Relaxed structures from a DFT study of Re on Ti's site in free-standing monolayer TiS3

They can include metastable forms and reference structures, such as a clean host or a free molecule. Learned potentials proposed many of the starting structures, and made any amorphous part.

A slab (ReS144Ti47, charge +2, net moment 1 μB), relaxed in r2SCAN+rVV10:
192
Lattice="20.407 0 0 0 20.027 0 0 0 22" pbc="T T F"
S -0.001 1.49 8.128
S 0.001 18.52 8.129
S 3.418 1.48 8.161
S 6.808 1.478 8.192
S 10.203 1.475 8.202
S 13.598 1.478 8.192
S 16.988 1.48 8.16
S 0.001 3.523 8.181
S 3.413 3.514 8.169
S 6.81 3.51 8.196
S 10.204 3.507 8.201
S 13.598 3.51 8.196
S 16.995 3.514 8.168
S 0 6.49 8.197
S 3.397 6.484 8.204
S 6.8 6.486 8.196
S 10.204 6.485 8.196
S 13.608 6.486 8.197
S 17.011 6.483 8.205
S 0.001 8.522 8.212
S 3.396 8.515 8.202
S 6.8 8.518 8.199
S 10.204 8.517 8.197
S 13.608 8.518 8.199
S 17.012 8.515 8.202
S 0 11.488 8.211
S 3.395 11.495 8.202
S 6.8 11.492 8.199
S 10.204 11.493 8.197
S 13.608 11.492 8.199
S 17.012 11.494 8.203
S 0.001 13.519 8.197
S 3.397 13.527 8.205
S 6.8 13.524 8.197
S 10.204 13.525 8.197
S 13.608 13.524 8.197
S 17.011 13.525 8.205
S 0 16.486 8.181
S 3.412 16.496 8.169
S 6.809 16.499 8.196
S 10.203 16.502 8.202
S 13.597 16.499 8.196
S 16.994 16.495 8.17
S 3.419 18.529 8.161
S 6.809 18.532 8.193
S 10.204 18.534 8.202
S 13.599 18.531 8.192
S 16.989 18.528 8.16
Ti 1.714 2.483 9.634
Ti 18.693 2.483 9.634
Ti 1.714 17.527 9.635
Ti 18.693 17.526 9.634
Ti 5.111 2.492 9.683
Ti 8.506 2.492 9.698
Ti 11.901 2.492 9.698
Ti 15.296 2.493 9.683
Ti 1.699 7.499 9.701
Ti 5.102 7.501 9.696
Ti 8.503 7.501 9.693
Ti 11.904 7.501 9.693
Ti 15.305 7.5 9.696
Ti 18.709 7.499 9.701
Ti 1.699 12.51 9.701
Ti 5.102 12.509 9.696
Ti 8.503 12.508 9.694
Ti 11.904 12.508 9.693
Ti 15.305 12.509 9.696
Ti 18.709 12.51 9.701
Ti 5.111 17.517 9.684
Ti 8.506 17.518 9.699
Ti 11.901 17.518 9.699
Ti 15.296 17.516 9.683
S 1.709 20.018 10.514
S 18.696 20.018 10.513
S 1.683 4.97 10.599
S 5.099 4.99 10.591
S 8.503 4.994 10.596
S 11.904 4.994 10.596
S 15.309 4.99 10.591
S 18.725 4.97 10.599
S 1.7 10.005 10.604
S 5.1 10.005 10.598
S 8.503 10.005 10.596
S 11.905 10.005 10.596
S 15.307 10.005 10.598
S 18.708 10.005 10.604
S 1.683 15.039 10.599
S 5.099 15.019 10.592
S 8.503 15.015 10.597
S 11.904 15.015 10.596
S 15.309 15.019 10.591
S 18.725 15.038 10.599
S 5.104 20.018 10.58
S 8.501 20.018 10.606
S 11.905 20.018 10.606
S 15.302 20.018 10.58
S 0 2.386 11.427
S 3.378 2.485 11.434
S 17.029 2.485 11.434
S 3.378 17.525 11.435
S 17.029 17.524 11.434
S -0.001 17.623 11.427
S 6.793 2.491 11.46
S 10.204 2.493 11.468
S 13.614 2.491 11.46
S 0 7.494 11.475
S 3.401 7.493 11.465
S 6.803 7.498 11.462
S 10.204 7.5 11.461
S 13.605 7.498 11.462
S 17.007 7.493 11.465
S 0 12.515 11.476
S 3.4 12.516 11.466
S 6.803 12.511 11.462
S 10.204 12.51 11.461
S 13.605 12.511 11.462
S 17.007 12.516 11.466
S 6.793 17.518 11.461
S 10.204 17.517 11.468
S 13.614 17.518 11.461
Re -0.002 20.018 12.233
Ti 3.352 20.019 12.306
Ti 17.056 20.017 12.306
Ti 0 5.023 12.379
Ti 3.404 4.992 12.356
Ti 6.805 4.995 12.362
Ti 10.204 4.997 12.365
Ti 13.603 4.995 12.362
Ti 17.003 4.992 12.356
Ti 0 10.005 12.374
Ti 3.403 10.005 12.368
Ti 6.804 10.005 12.365
Ti 10.204 10.005 12.364
Ti 13.604 10.005 12.364
Ti 17.004 10.004 12.368
Ti 0 14.987 12.379
Ti 3.404 15.017 12.357
Ti 6.805 15.014 12.362
Ti 10.204 15.012 12.366
Ti 13.603 15.014 12.362
Ti 17.003 15.016 12.357
Ti 6.781 20.018 12.362
Ti 10.204 20.018 12.374
Ti 13.627 20.018 12.362
S 1.616 0.991 13.806
S 5.039 1.006 13.841
S 15.368 1.004 13.841
S 18.79 0.992 13.806
S 1.617 19.018 13.806
S 5.039 19.005 13.841
S 15.367 19.003 13.84
S 18.79 19.018 13.809
S 8.484 1.007 13.865
S 11.923 1.006 13.865
S 1.698 3.98 13.859
S 5.099 3.976 13.855
S 8.502 3.98 13.86
S 11.905 3.98 13.86
S 15.308 3.975 13.854
S 18.709 3.98 13.859
S 1.711 6.012 13.87
S 5.1 6.008 13.855
S 8.501 6.013 13.86
S 11.907 6.012 13.86
S 15.309 6.007 13.856
S 18.698 6.012 13.87
S 1.702 8.989 13.867
S 5.103 8.989 13.863
S 8.504 8.988 13.861
S 11.904 8.989 13.861
S 15.304 8.988 13.862
S 18.705 8.989 13.868
S 1.703 11.021 13.868
S 5.104 11.021 13.863
S 8.504 11.021 13.861
S 11.904 11.021 13.861
S 15.305 11.02 13.864
S 18.705 11.021 13.867
S 1.71 13.997 13.871
S 5.099 14.002 13.857
S 8.501 13.997 13.861
S 11.907 13.997 13.861
S 15.308 14.001 13.856
S 18.697 13.998 13.872
S 1.699 16.029 13.86
S 5.1 16.034 13.855
S 8.502 16.029 13.861
S 11.905 16.029 13.861
S 15.308 16.033 13.856
S 18.709 16.03 13.858
S 8.484 19.003 13.865
S 11.923 19.003 13.865

A slab (ReS144Ti47, charge +1), relaxed in r2SCAN+rVV10:
192
Lattice="20.407 0 0 0 20.027 0 0 0 22" pbc="T T F"
S -0.001 1.488 8.13
S 0 18.521 8.13
S 3.418 1.48 8.163
S 6.808 1.477 8.194
S 10.203 1.474 8.204
S 13.598 1.477 8.194
S 16.988 1.479 8.162
S -0.001 3.522 8.18
S 3.411 3.514 8.17
S 6.809 3.511 8.198
S 10.202 3.508 8.204
S 13.596 3.511 8.197
S 16.994 3.514 8.169
S -0.001 6.489 8.197
S 3.395 6.483 8.204
S 6.798 6.484 8.196
S 10.203 6.483 8.196
S 13.607 6.484 8.196
S 17.01 6.483 8.204
S -0.001 8.522 8.208
S 3.395 8.516 8.2
S 6.799 8.518 8.198
S 10.203 8.517 8.196
S 13.606 8.518 8.197
S 17.01 8.516 8.2
S -0.001 11.487 8.208
S 3.395 11.494 8.199
S 6.799 11.492 8.197
S 10.202 11.492 8.196
S 13.606 11.491 8.197
S 17.01 11.494 8.199
S -0.001 13.52 8.196
S 3.395 13.526 8.204
S 6.799 13.525 8.196
S 10.203 13.526 8.195
S 13.607 13.525 8.196
S 17.01 13.526 8.204
S -0.002 16.487 8.18
S 3.411 16.495 8.17
S 6.808 16.499 8.197
S 10.202 16.502 8.204
S 13.596 16.499 8.197
S 16.993 16.495 8.169
S 3.418 18.53 8.163
S 6.808 18.532 8.194
S 10.203 18.536 8.204
S 13.598 18.533 8.194
S 16.988 18.53 8.162
Ti 1.713 2.482 9.637
Ti 18.692 2.482 9.636
Ti 1.713 17.527 9.637
Ti 18.692 17.527 9.636
Ti 5.111 2.493 9.687
Ti 8.506 2.491 9.702
Ti 11.9 2.491 9.702
Ti 15.295 2.493 9.687
Ti 1.698 7.501 9.701
Ti 5.102 7.501 9.696
Ti 8.503 7.5 9.695
Ti 11.903 7.5 9.695
Ti 15.304 7.501 9.696
Ti 18.707 7.501 9.701
Ti 1.698 12.508 9.701
Ti 5.102 12.509 9.696
Ti 8.503 12.509 9.694
Ti 11.903 12.509 9.694
Ti 15.304 12.508 9.696
Ti 18.707 12.508 9.701
Ti 5.111 17.516 9.687
Ti 8.506 17.518 9.702
Ti 11.9 17.518 9.702
Ti 15.295 17.517 9.687
S 1.708 20.018 10.513
S 18.696 20.018 10.511
S 1.68 4.971 10.596
S 5.096 4.99 10.587
S 8.501 4.993 10.591
S 11.904 4.993 10.591
S 15.31 4.99 10.586
S 18.725 4.971 10.595
S 1.697 10.005 10.599
S 5.097 10.005 10.592
S 8.501 10.005 10.589
S 11.904 10.005 10.589
S 15.308 10.005 10.592
S 18.708 10.005 10.599
S 1.68 15.038 10.595
S 5.096 15.019 10.586
S 8.501 15.016 10.591
S 11.904 15.016 10.591
S 15.31 15.02 10.586
S 18.725 15.038 10.595
S 5.102 20.018 10.578
S 8.5 20.018 10.603
S 11.905 20.018 10.603
S 15.303 20.018 10.578
S -0.002 2.383 11.428
S 3.375 2.485 11.438
S 17.03 2.485 11.438
S 3.375 17.524 11.437
S 17.03 17.525 11.437
S -0.002 17.626 11.428
S 6.79 2.49 11.466
S 10.203 2.492 11.474
S 13.615 2.49 11.465
S -0.001 7.496 11.476
S 3.397 7.493 11.466
S 6.8 7.498 11.464
S 10.203 7.499 11.464
S 13.605 7.498 11.464
S 17.008 7.493 11.466
S -0.001 12.514 11.475
S 3.397 12.516 11.466
S 6.8 12.511 11.464
S 10.203 12.51 11.464
S 13.605 12.512 11.464
S 17.008 12.516 11.465
S 6.79 17.519 11.465
S 10.203 17.517 11.474
S 13.615 17.519 11.465
Re -0.002 20.018 12.233
Ti 3.353 20.018 12.304
Ti 17.055 20.018 12.305
Ti -0.001 5.029 12.374
Ti 3.404 4.994 12.352
Ti 6.804 4.995 12.359
Ti 10.203 4.997 12.362
Ti 13.601 4.995 12.358
Ti 17.001 4.993 12.352
Ti -0.001 10.005 12.37
Ti 3.403 10.005 12.363
Ti 6.803 10.005 12.359
Ti 10.203 10.005 12.358
Ti 13.602 10.005 12.359
Ti 17.003 10.005 12.363
Ti -0.001 14.98 12.373
Ti 3.404 15.016 12.352
Ti 6.804 15.014 12.358
Ti 10.203 15.013 12.362
Ti 13.601 15.015 12.358
Ti 17.001 15.016 12.352
Ti 6.781 20.018 12.361
Ti 10.204 20.018 12.373
Ti 13.626 20.018 12.36
S 1.617 0.992 13.804
S 5.038 1.006 13.842
S 15.367 1.006 13.842
S 18.79 0.992 13.807
S 1.617 19.017 13.804
S 5.038 19.003 13.842
S 15.368 19.003 13.842
S 18.79 19.017 13.807
S 8.484 1.007 13.866
S 11.923 1.007 13.866
S 1.695 3.981 13.855
S 5.096 3.976 13.854
S 8.5 3.98 13.86
S 11.905 3.98 13.86
S 15.308 3.975 13.853
S 18.71 3.981 13.854
S 1.711 6.014 13.87
S 5.099 6.009 13.854
S 8.5 6.014 13.858
S 11.906 6.014 13.858
S 15.307 6.009 13.853
S 18.695 6.013 13.87
S 1.701 8.988 13.865
S 5.101 8.988 13.86
S 8.502 8.988 13.857
S 11.903 8.988 13.857
S 15.303 8.988 13.86
S 18.704 8.988 13.865
S 1.701 11.021 13.865
S 5.102 11.021 13.86
S 8.502 11.021 13.857
S 11.903 11.021 13.857
S 15.304 11.021 13.86
S 18.704 11.021 13.865
S 1.71 13.996 13.87
S 5.099 14 13.853
S 8.5 13.996 13.858
S 11.906 13.996 13.857
S 15.307 14 13.853
S 18.695 13.996 13.87
S 1.695 16.029 13.854
S 5.096 16.034 13.853
S 8.5 16.029 13.86
S 11.905 16.029 13.86
S 15.308 16.034 13.853
S 18.71 16.029 13.854
S 8.484 19.002 13.866
S 11.923 19.002 13.866

A slab (ReS144Ti47, charge +1, net moment 2 μB), relaxed in r2SCAN+rVV10:
192
Lattice="20.407 0 0 0 20.027 0 0 0 22" pbc="T T F"
S 16.973 18.491 7.93
S 0.016 1.484 7.974
S 3.418 1.472 8.034
S 6.803 1.482 8.025
S 10.203 1.486 8.001
S 13.6 1.489 7.986
S 16.995 1.502 7.956
S 0.017 3.517 8.034
S 3.406 3.506 8.03
S 6.797 3.516 8.028
S 10.198 3.521 8.008
S 13.596 3.523 7.992
S 17.002 3.536 7.987
S 6.786 6.487 8.036
S 10.191 6.488 8.025
S 13.6 6.488 8.023
S 17.008 6.485 8.035
S 20.405 6.486 8.04
S 3.387 8.511 8.045
S 6.786 8.52 8.039
S 10.192 8.521 8.027
S 13.602 8.52 8.025
S 17.012 8.517 8.036
S 0.004 11.486 8.044
S 3.393 11.493 8.048
S 6.787 11.493 8.037
S 10.19 11.485 8.026
S 13.599 11.479 8.02
S 17.012 11.476 8.032
S -0.001 13.519 8.038
S 3.39 13.526 8.043
S 6.789 13.526 8.037
S 10.194 13.518 8.023
S 13.602 13.512 8.018
S 17.009 13.508 8.025
S 0.026 16.489 8.002
S 3.415 16.501 8.038
S 6.793 16.502 8.03
S 10.192 16.488 8.007
S 13.588 16.479 7.984
S 16.989 16.456 7.964
S 0.008 18.522 7.974
S 3.411 18.536 8.015
S 6.793 18.536 8.032
S 10.191 18.523 8.003
S 13.584 18.514 7.981
S 3.387 6.478 8.053
S -0.002 8.518 8.052
Ti 18.672 17.493 9.428
Ti 1.718 2.474 9.514
Ti 5.116 2.496 9.537
Ti 8.51 2.5 9.513
Ti 11.899 2.501 9.497
Ti 15.291 2.504 9.481
Ti 18.691 2.488 9.458
Ti 5.093 7.5 9.543
Ti 8.493 7.503 9.529
Ti 11.895 7.504 9.521
Ti 15.3 7.501 9.524
Ti 18.706 7.498 9.54
Ti 1.697 12.51 9.546
Ti 5.094 12.513 9.543
Ti 8.494 12.507 9.529
Ti 11.896 12.5 9.518
Ti 15.299 12.496 9.518
Ti 18.707 12.502 9.534
Ti 1.723 17.53 9.503
Ti 5.107 17.527 9.542
Ti 8.503 17.512 9.515
Ti 11.892 17.503 9.495
Ti 15.281 17.492 9.47
Ti 1.694 7.497 9.551
S 18.616 20.01 10.236
S 15.294 20.014 10.346
S 1.7 0.005 10.409
S 1.676 4.958 10.449
S 5.089 4.989 10.435
S 8.495 4.996 10.419
S 11.898 4.996 10.407
S 15.303 4.991 10.405
S 18.721 4.968 10.431
S 1.693 10.004 10.442
S 5.09 10.006 10.436
S 8.492 10.005 10.426
S 11.897 10.002 10.42
S 15.303 10 10.424
S 18.707 10.002 10.437
S 1.687 15.046 10.438
S 5.091 15.028 10.433
S 8.496 15.013 10.417
S 11.899 15.008 10.403
S 15.302 15.007 10.395
S 18.718 15.025 10.413
S 5.113 20.023 10.434
S 8.537 20.018 10.394
S 11.922 20.016 10.38
S 17.014 2.478 11.247
S 17.009 17.515 11.227
S 20.381 17.585 11.241
S 20.4 2.359 11.29
S 3.396 2.488 11.31
S 6.815 2.493 11.293
S 10.215 2.493 11.277
S 13.613 2.49 11.262
S 3.39 7.492 11.315
S 6.795 7.498 11.305
S 10.198 7.499 11.294
S 13.598 7.497 11.29
S 17 7.49 11.299
S 20.398 7.49 11.32
S 3.392 12.524 11.314
S 6.796 12.514 11.305
S 10.2 12.508 11.292
S 13.6 12.506 11.286
S 17 12.51 11.292
S 20.403 12.519 11.314
S 6.81 17.519 11.297
S 10.214 17.512 11.277
S 13.613 17.512 11.256
S 3.387 17.553 11.315
Re 20.257 19.963 11.929
Ti 16.982 0.008 12.085
Ti 13.613 20.022 12.141
Ti 3.392 4.981 12.212
Ti 6.798 4.992 12.197
Ti 10.197 4.995 12.183
Ti 13.592 4.995 12.174
Ti 16.992 4.993 12.177
Ti 20.399 5.014 12.224
Ti 3.396 10.008 12.209
Ti 6.797 10.006 12.2
Ti 10.197 10.003 12.191
Ti 13.596 10.002 12.189
Ti 16.998 10.002 12.197
Ti 20.403 10.005 12.212
Ti -0.001 15.001 12.209
Ti 3.4 15.042 12.206
Ti 6.804 15.018 12.195
Ti 10.203 15.009 12.18
Ti 13.598 15.009 12.168
Ti 16.997 15.011 12.165
Ti 6.85 20.003 12.162
Ti 10.232 20.01 12.161
Ti 3.449 0.052 12.26
S 18.661 18.989 13.548
S 15.397 1.009 13.643
S 18.89 0.966 13.595
S 15.31 19.004 13.621
S 1.483 19.248 13.588
S 5.326 1.019 13.698
S 8.611 1.002 13.663
S 11.981 1.005 13.659
S 1.657 3.962 13.709
S 5.076 3.975 13.711
S 8.489 3.975 13.691
S 11.89 3.974 13.676
S 15.284 3.971 13.67
S 18.671 3.965 13.683
S 1.707 6.004 13.706
S 5.107 6.009 13.694
S 8.51 6.009 13.687
S 11.908 6.008 13.679
S 15.301 6.004 13.676
S 18.687 5.999 13.713
S 1.693 8.998 13.718
S 5.096 8.993 13.706
S 8.498 8.988 13.694
S 11.897 8.986 13.688
S 15.295 8.987 13.692
S 18.695 8.983 13.697
S 1.696 11.032 13.701
S 5.1 11.027 13.7
S 8.502 11.021 13.694
S 11.9 11.02 13.688
S 15.297 11.02 13.689
S 18.697 11.016 13.707
S 1.694 14.038 13.718
S 5.09 14.017 13.7
S 8.501 13.998 13.687
S 11.904 13.997 13.675
S 15.298 14.002 13.669
S 18.681 13.994 13.678
S 8.517 16.031 13.686
S 11.913 16.03 13.671
S 15.307 16.035 13.661
S 18.701 16.026 13.691
S 1.692 16.076 13.689
S 5.115 16.051 13.693
S 5.061 19.035 13.739
S 8.5 19.001 13.684
S 11.914 19 13.658
S 2.214 1.049 14.07

A slab (ReS144Ti47, net moment 1 μB), relaxed in r2SCAN+rVV10:
192
Lattice="20.407 0 0 0 20.027 0 0 0 22" pbc="T T F"
S 16.998 1.503 7.949
S 16.971 18.487 7.917
S 0.022 1.479 7.98
S 6.801 1.478 8.035
S 10.206 1.482 8.008
S 13.607 1.484 7.991
S 0.017 3.516 8.031
S 3.395 3.497 8.042
S 6.791 3.513 8.037
S 10.194 3.517 8.015
S 13.593 3.519 7.993
S 16.996 3.539 7.974
S 0 6.484 8.036
S 6.786 6.484 8.038
S 10.191 6.485 8.025
S 13.601 6.485 8.02
S 17.01 6.484 8.03
S 3.386 8.508 8.046
S 6.784 8.518 8.041
S 10.19 8.52 8.028
S 13.601 8.519 8.022
S 17.012 8.518 8.032
S 0.005 11.486 8.042
S 3.391 11.497 8.05
S 6.784 11.496 8.04
S 10.186 11.488 8.026
S 13.596 11.48 8.017
S 17.011 11.473 8.028
S 0 13.521 8.036
S 3.389 13.532 8.046
S 6.787 13.531 8.04
S 10.191 13.522 8.024
S 13.601 13.515 8.016
S 17.009 13.507 8.02
S 0.026 16.488 7.997
S 6.782 16.507 8.042
S 10.183 16.494 8.016
S 13.579 16.486 7.986
S 16.977 16.451 7.951
S 0.012 18.525 7.977
S 3.402 18.545 8.038
S 6.787 18.541 8.044
S 10.19 18.528 8.012
S 13.587 18.521 7.987
S 3.411 1.463 8.056
S 3.388 6.473 8.055
S 0 8.518 8.051
S 3.402 16.51 8.053
Ti 18.688 2.482 9.448
Ti 18.669 17.497 9.41
Ti 1.697 2.459 9.531
Ti 5.106 2.491 9.549
Ti 8.508 2.496 9.522
Ti 11.906 2.495 9.504
Ti 15.301 2.496 9.483
Ti 5.09 7.496 9.547
Ti 8.493 7.5 9.532
Ti 11.897 7.501 9.521
Ti 15.302 7.499 9.522
Ti 18.707 7.495 9.538
Ti 1.694 12.514 9.549
Ti 5.09 12.518 9.548
Ti 8.492 12.511 9.533
Ti 11.896 12.503 9.518
Ti 15.3 12.497 9.515
Ti 18.706 12.503 9.532
Ti 1.703 17.545 9.523
Ti 8.499 17.519 9.526
Ti 11.897 17.512 9.503
Ti 15.292 17.502 9.471
Ti 1.691 7.492 9.553
Ti 5.094 17.533 9.557
S 18.586 20 10.203
S 1.661 0.005 10.446
S 5.086 4.99 10.44
S 8.493 4.997 10.423
S 11.898 4.996 10.407
S 15.305 4.993 10.399
S 18.722 4.977 10.422
S 1.692 10.004 10.441
S 5.088 10.007 10.437
S 8.491 10.005 10.426
S 11.896 10.002 10.417
S 15.302 9.999 10.419
S 18.707 10.002 10.434
S 1.68 15.049 10.441
S 5.086 15.029 10.44
S 8.493 15.013 10.422
S 11.898 15.007 10.403
S 15.302 15.003 10.389
S 18.717 15.014 10.404
S 8.527 20.018 10.41
S 11.913 20.016 10.392
S 15.293 20.014 10.355
S 1.672 4.957 10.45
S 5.102 20.024 10.452
S 17.034 2.488 11.242
S 17.021 17.506 11.222
S 20.378 2.351 11.304
S 3.393 2.493 11.317
S 6.816 2.496 11.298
S 10.22 2.496 11.28
S 13.627 2.495 11.26
S 3.388 7.493 11.315
S 6.795 7.499 11.306
S 10.199 7.499 11.292
S 13.6 7.497 11.286
S 17 7.492 11.294
S 20.398 7.49 11.318
S 3.388 12.525 11.315
S 6.794 12.514 11.307
S 10.199 12.507 11.291
S 13.6 12.504 11.282
S 16.998 12.506 11.287
S 20.401 12.518 11.312
S 6.806 17.518 11.306
S 10.215 17.509 11.282
S 13.622 17.508 11.255
S 3.375 17.552 11.324
S 20.345 17.589 11.252
Re 20.166 19.966 11.967
Ti 17.102 0.001 12.097
Ti 13.671 20.013 12.141
Ti 3.384 4.975 12.214
Ti 6.796 4.988 12.199
Ti 10.201 4.989 12.182
Ti 13.6 4.987 12.168
Ti 16.998 4.985 12.167
Ti 20.394 5.001 12.221
Ti 3.393 10.009 12.206
Ti 6.795 10.007 12.198
Ti 10.197 10.003 12.187
Ti 13.597 10.001 12.182
Ti 16.998 10.001 12.19
Ti 20.401 10.005 12.208
Ti 6.799 15.023 12.198
Ti 10.203 15.013 12.18
Ti 13.601 15.014 12.162
Ti 16.997 15.015 12.155
Ti 20.396 15.014 12.206
Ti 3.389 15.053 12.209
Ti 6.846 19.999 12.176
Ti 10.252 20.003 12.169
Ti 3.421 0.066 12.276
S 15.39 1.006 13.632
S 15.353 19.007 13.634
S 18.685 18.98 13.619
S 1.469 19.264 13.575
S 5.321 1.026 13.702
S 8.608 1.002 13.663
S 11.981 1.001 13.651
S 18.832 0.955 13.681
S 1.653 3.955 13.713
S 5.074 3.974 13.716
S 8.49 3.973 13.694
S 11.895 3.969 13.675
S 15.29 3.966 13.667
S 18.669 3.959 13.675
S 1.7 6.002 13.701
S 5.104 6.009 13.693
S 8.512 6.008 13.686
S 11.912 6.004 13.675
S 15.305 6 13.668
S 18.686 5.994 13.711
S 1.691 8.999 13.718
S 5.094 8.994 13.705
S 8.497 8.987 13.692
S 11.897 8.985 13.684
S 15.295 8.986 13.688
S 18.693 8.98 13.692
S 1.694 11.035 13.698
S 5.098 11.029 13.698
S 8.502 11.022 13.692
S 11.9 11.02 13.685
S 15.296 11.021 13.684
S 18.694 11.014 13.706
S 1.685 14.049 13.719
S 5.085 14.023 13.704
S 8.501 13.999 13.689
S 11.907 13.998 13.672
S 15.302 14.006 13.665
S 18.68 13.989 13.671
S 8.514 16.034 13.688
S 11.911 16.033 13.669
S 15.303 16.041 13.652
S 18.687 16.023 13.691
S 1.681 16.09 13.69
S 5.11 16.058 13.696
S 8.508 19 13.698
S 11.94 18.998 13.665
S 5.054 19.042 13.754
S 2.199 1.062 14.083

A slab (ReS144Ti47, net moment 1 μB), relaxed in r2SCAN+rVV10:
192
Lattice="20.407 0 0 0 20.027 0 0 0 22" pbc="T T F"
S -0.001 1.489 8.124
S -0.001 18.519 8.125
S 3.417 1.479 8.159
S 6.808 1.476 8.192
S 10.203 1.473 8.201
S 13.598 1.476 8.192
S 16.988 1.479 8.158
S -0.001 3.524 8.182
S 3.409 3.514 8.17
S 6.807 3.51 8.194
S 10.203 3.508 8.2
S 13.598 3.51 8.194
S 16.995 3.514 8.169
S -0.001 6.488 8.197
S 3.394 6.481 8.206
S 6.798 6.482 8.197
S 10.203 6.482 8.196
S 13.608 6.483 8.197
S 17.011 6.481 8.205
S -0.001 8.522 8.211
S 3.394 8.515 8.202
S 6.799 8.517 8.198
S 10.203 8.517 8.197
S 13.607 8.517 8.198
S 17.011 8.515 8.202
S -0.001 11.484 8.207
S 3.395 11.49 8.201
S 6.799 11.488 8.198
S 10.203 11.49 8.196
S 13.606 11.489 8.198
S 17.011 11.49 8.201
S -0.001 13.518 8.196
S 3.395 13.524 8.202
S 6.798 13.523 8.196
S 10.203 13.524 8.196
S 13.607 13.523 8.196
S 17.011 13.524 8.202
S -0.001 16.483 8.176
S 3.411 16.492 8.168
S 6.808 16.496 8.194
S 10.203 16.499 8.2
S 13.597 16.496 8.193
S 16.994 16.491 8.167
S 3.417 18.527 8.157
S 6.808 18.531 8.191
S 10.203 18.534 8.2
S 13.598 18.531 8.191
S 16.988 18.527 8.156
Ti 1.711 2.481 9.639
Ti 18.693 2.482 9.638
Ti 1.712 17.524 9.637
Ti 18.693 17.524 9.636
Ti 5.109 2.492 9.687
Ti 8.505 2.491 9.702
Ti 11.9 2.491 9.702
Ti 15.296 2.492 9.687
Ti 1.697 7.499 9.706
Ti 5.101 7.499 9.7
Ti 8.502 7.499 9.698
Ti 11.903 7.499 9.698
Ti 15.305 7.499 9.7
Ti 18.708 7.499 9.705
Ti 1.698 12.507 9.703
Ti 5.101 12.507 9.699
Ti 8.502 12.507 9.697
Ti 11.903 12.507 9.697
Ti 15.304 12.507 9.699
Ti 18.708 12.507 9.703
Ti 5.11 17.514 9.686
Ti 8.505 17.516 9.701
Ti 11.9 17.516 9.701
Ti 15.295 17.514 9.686
S 1.706 20.016 10.511
S 18.697 20.016 10.508
S 1.68 4.968 10.598
S 5.096 4.989 10.588
S 8.501 4.992 10.591
S 11.904 4.993 10.591
S 15.309 4.989 10.588
S 18.725 4.968 10.598
S 1.697 10.003 10.601
S 5.097 10.003 10.594
S 8.501 10.003 10.591
S 11.905 10.003 10.591
S 15.308 10.003 10.594
S 18.708 10.003 10.601
S 1.681 15.037 10.595
S 5.096 15.017 10.586
S 8.501 15.014 10.591
S 11.904 15.014 10.591
S 15.31 15.017 10.586
S 18.725 15.037 10.594
S 5.1 20.017 10.575
S 8.499 20.017 10.6
S 11.905 20.017 10.6
S 15.304 20.017 10.576
S -0.002 2.382 11.429
S 3.378 2.483 11.437
S 17.028 2.483 11.437
S 3.377 17.523 11.435
S 17.028 17.523 11.435
S -0.002 17.623 11.425
S 6.791 2.488 11.464
S 10.203 2.49 11.472
S 13.614 2.488 11.464
S -0.001 7.494 11.479
S 3.397 7.492 11.469
S 6.8 7.497 11.466
S 10.203 7.498 11.465
S 13.606 7.497 11.466
S 17.008 7.492 11.469
S -0.001 12.512 11.477
S 3.397 12.514 11.467
S 6.8 12.51 11.465
S 10.203 12.509 11.465
S 13.606 12.51 11.465
S 17.009 12.514 11.467
S 6.792 17.518 11.463
S 10.203 17.517 11.471
S 13.614 17.518 11.463
Re 20.404 20.015 12.233
Ti 3.352 20.016 12.298
Ti 17.056 20.016 12.299
Ti -0.001 5.028 12.376
Ti 3.402 4.992 12.352
Ti 6.803 4.993 12.357
Ti 10.203 4.995 12.36
Ti 13.602 4.993 12.357
Ti 17.003 4.992 12.352
Ti -0.001 10.004 12.372
Ti 3.402 10.004 12.364
Ti 6.803 10.003 12.359
Ti 10.203 10.003 12.358
Ti 13.603 10.003 12.359
Ti 17.003 10.003 12.364
Ti -0.001 14.979 12.37
Ti 3.403 15.014 12.35
Ti 6.803 15.013 12.356
Ti 10.203 15.012 12.36
Ti 13.602 15.013 12.356
Ti 17.003 15.014 12.35
Ti 6.781 20.017 12.356
Ti 10.203 20.017 12.368
Ti 13.626 20.017 12.355
S 1.615 0.99 13.802
S 5.036 1.004 13.839
S 15.369 1.004 13.84
S 18.789 0.99 13.805
S 1.616 19.014 13.799
S 5.039 19 13.837
S 15.366 19 13.837
S 18.788 19.014 13.803
S 8.483 1.007 13.862
S 11.923 1.006 13.862
S 1.695 3.978 13.857
S 5.096 3.973 13.856
S 8.5 3.978 13.862
S 11.905 3.977 13.862
S 15.309 3.973 13.856
S 18.71 3.978 13.858
S 1.712 6.011 13.876
S 5.1 6.007 13.856
S 8.501 6.012 13.859
S 11.905 6.012 13.859
S 15.305 6.007 13.856
S 18.693 6.012 13.875
S 1.702 8.987 13.868
S 5.102 8.987 13.863
S 8.502 8.986 13.86
S 11.903 8.986 13.86
S 15.304 8.987 13.863
S 18.704 8.987 13.869
S 1.702 11.021 13.868
S 5.102 11.021 13.862
S 8.502 11.02 13.86
S 11.903 11.021 13.86
S 15.303 11.021 13.862
S 18.704 11.021 13.868
S 1.71 13.996 13.872
S 5.099 13.999 13.855
S 8.5 13.994 13.858
S 11.906 13.994 13.858
S 15.306 13.999 13.855
S 18.695 13.996 13.872
S 1.694 16.029 13.855
S 5.096 16.033 13.854
S 8.5 16.029 13.86
S 11.905 16.029 13.86
S 15.309 16.034 13.854
S 18.711 16.029 13.855
S 8.483 19 13.863
S 11.922 19 13.863
